Relaxed crystal structures

CuInO2 (R-3m), relaxed in optB86b-vdW:
{"group": "R-3m", "cell": {"a": 3.321, "c": 17.441}, "sites": [["Cu", "3a", 0, 0, 0], ["In", "3b", 0, 0, 0.5], ["O", "6c", 0, 0, 0.1055]]}

InAlO3 (R3m), relaxed in optB86b-vdW:
{"group": "R3m", "cell": {"a": 3.256, "c": 18.054}, "sites": [["Al", "3a", 0, 0, 0], ["In", "3a", 0, 0, 0.4993], ["O", "3a", 0, 0, 0.1055], ["O", "3a", 0, 0, 0.8951], ["O", "3a", 0, 0, 0.3341]]}

InBO2 (P21), relaxed in optB86b-vdW:
{"group": "P2_1", "cell": {"a": 5.875, "b": 4.353, "c": 5.438, "beta": 110.77}, "sites": [["In", "2a", 0.6671, 0.451, 0.3108], ["B", "2a", 0.1043, 0.4091, 0.9752], ["O", "2a", 0.3042, 0.5068, 0.9328], ["O", "2a", 0.0681, 0.0894, 0.9704]]}

InBO2 (P21), relaxed in PBE:
{"group": "P2_1", "cell": {"a": 6.08, "b": 4.391, "c": 6.268, "beta": 116.05}, "sites": [["In", "2a", 0.6996, 0.451, 0.277], ["B", "2a", 0.1022, 0.4263, 0.9826], ["O", "2a", 0.2966, 0.5213, 0.9518], ["O", "2a", 0.0688, 0.1091, 0.9854]]}

InBO3 (R32), relaxed in optB86b-vdW:
{"group": "R32", "cell": {"a": 4.784, "c": 8.233}, "sites": [["In", "3a", 0, 0, 0], ["B", "3b", 0, 0, 0.5], ["O", "9e", 0.2888, 0, 0.5]]}

In2TiO5 (Imm2), relaxed in optB86b-vdW:
{"group": "Imm2", "cell": {"a": 3.328, "b": 15.584, "c": 4.165}, "sites": [["In", "4d", 0, 0.3151, 0.5], ["Ti", "2a", 0, 0, 0.2897], ["O", "4d", 0, 0.0941, 0.0297], ["O", "4d", 0, 0.2804, 0.0025], ["O", "2b", 0, 0.5, 0.9814]]}

In2TiO5 (C2/m), relaxed in optB86b-vdW:
{"group": "C2/m", "cell": {"a": 11.075, "b": 3.101, "c": 8.178, "beta": 129.76}, "sites": [["Ti", "2a", 0, 0, 0], ["In", "4i", 0.5807, 0, 0.3986], ["O", "2c", 0, 0, 0.5], ["O", "4i", 0.5834, 0, 0.9442], ["O", "4i", 0.1736, 0, 0.3153]]}

In2TiO5 (C2), relaxed in optB86b-vdW:
{"group": "C2", "cell": {"a": 10.647, "b": 4.012, "c": 8.167, "beta": 142.68}, "sites": [["Ti", "2a", 0, 0.05, 0], ["In", "4c", 0.9477, 0.5091, 0.6355], ["O", "2a", 0, 0.5009, 0], ["O", "4c", 0.9024, 0.0069, 0.6676], ["O", "4c", 0.2889, 0.9994, 0.2349]]}

In2TiO5 (Imm2), relaxed in PBE:
{"group": "Imm2", "cell": {"a": 3.34, "b": 15.805, "c": 4.231}, "sites": [["In", "4d", 0, 0.314, 0.5], ["Ti", "2a", 0, 0, 0.2707], ["O", "4d", 0, 0.095, 0.0238], ["O", "4d", 0, 0.2795, 0.0024], ["O", "2b", 0, 0.5, 0.9586]]}

LiInO2 (I41/amd), relaxed in optB86b-vdW:
{"group": "I4_1/amd", "origin": 2, "cell": {"a": 4.365, "c": 9.214}, "sites": [["Li", "4a", 0, 0.75, 0.125], ["In", "4b", 0, 0.25, 0.375], ["O", "8e", 0, 0.25, 0.1378]]}

LiInO2 (I41/amd), relaxed in PBE:
{"group": "I4_1/amd", "origin": 2, "cell": {"a": 4.371, "c": 9.533}, "sites": [["Li", "4a", 0, 0.75, 0.125], ["In", "4b", 0, 0.25, 0.375], ["O", "8e", 0, 0.25, 0.1438]]}
